Relaxed crystal structures

ZnCoTe3O8 (C2), relaxed in r2SCAN+U:
{"group": "C2", "cell": {"a": 12.734, "b": 5.203, "c": 11.71, "beta": 99.25}, "sites": [["Zn", "4c", 0.2284, 0, 0.0956], ["Co", "4c", 0.2284, 0.5843, 0.5997], ["Te", "2a", 0, 0.651, 0], ["Te", "2b", 0, 0.9392, 0.5], ["Te", "4c", 0.1358, 0.5923, 0.306], ["Te", "4c", 0.1369, 0.9879, 0.8026], ["O", "4c", 0.0798, 0.7145, 0.6059], ["O", "4c", 0.0807, 0.8765, 0.1046], ["O", "4c", 0.113, 0.6774, 0.8888], ["O", "4c", 0.1142, 0.905, 0.3911], ["O", "4c", 0.1945, 0.4114, 0.4405], ["O", "4c", 0.2006, 0.1641, 0.9374], ["O", "4c", 0.2364, 0.2711, 0.7146], ["O", "4c", 0.2383, 0.2971, 0.2206]]}

CsGdCoO3 (Cmcm), relaxed in r2SCAN+U:
{"group": "Cmcm", "cell": {"a": 3.608, "b": 13.264, "c": 9.322}, "sites": [["Cs", "4c", 0, 0.2725, 0.25], ["Gd", "4a", 0, 0, 0], ["Co", "4c", 0, 0.5471, 0.25], ["O", "4c", 0, 0.9704, 0.25], ["O", "8f", 0, 0.3974, 0.5595]]}

Co2Mn3O8 (Pmn21), relaxed in r2SCAN+U:
{"group": "Pmn2_1", "cell": {"a": 5.745, "b": 4.915, "c": 9.324}, "sites": [["Co", "2a", 0, 0.1712, 0], ["Co", "2a", 0, 0.173, 0.3958], ["Mn", "2a", 0, 0.8235, 0.6826], ["Mn", "4b", 0.2405, 0.6667, 0.1846], ["O", "2a", 0, 0.1582, 0.7901], ["O", "2a", 0, 0.493, 0.5771], ["O", "2a", 0, 0.5411, 0.0706], ["O", "2a", 0, 0.8099, 0.2929], ["O", "4b", 0.2216, 0.016, 0.5657], ["O", "4b", 0.237, 0.655, 0.7881]]}

Mg2CoNb2O8 (C2/c), relaxed in r2SCAN+U:
{"group": "C2/c", "cell": {"a": 18.871, "b": 5.949, "c": 5.132, "beta": 90.56}, "sites": [["Mg", "8f", 0.2292, 0.1405, 0.253], ["Co", "4e", 0, 0.1486, 0.25], ["Nb", "8f", 0.1151, 0.3306, 0.7557], ["O", "8f", 0.0584, 0.1243, 0.9127], ["O", "8f", 0.0703, 0.3898, 0.4186], ["O", "8f", 0.1873, 0.3959, 0.042], ["O", "8f", 0.1904, 0.1453, 0.6146]]}

NaNiCo3O8 (C2/m), relaxed in r2SCAN+U:
{"group": "C2/m", "cell": {"a": 9.675, "b": 5.59, "c": 6.435, "beta": 119.07}, "sites": [["Na", "2a", 0, 0, 0], ["Ni", "2c", 0, 0, 0.5], ["Co", "2d", 0, 0.5, 0.5], ["Co", "4f", 0.25, 0.25, 0.5], ["O", "4i", 0.2202, 0, 0.6689], ["O", "4i", 0.2758, 0, 0.3306], ["O", "8j", 0.0293, 0.2454, 0.3296]]}
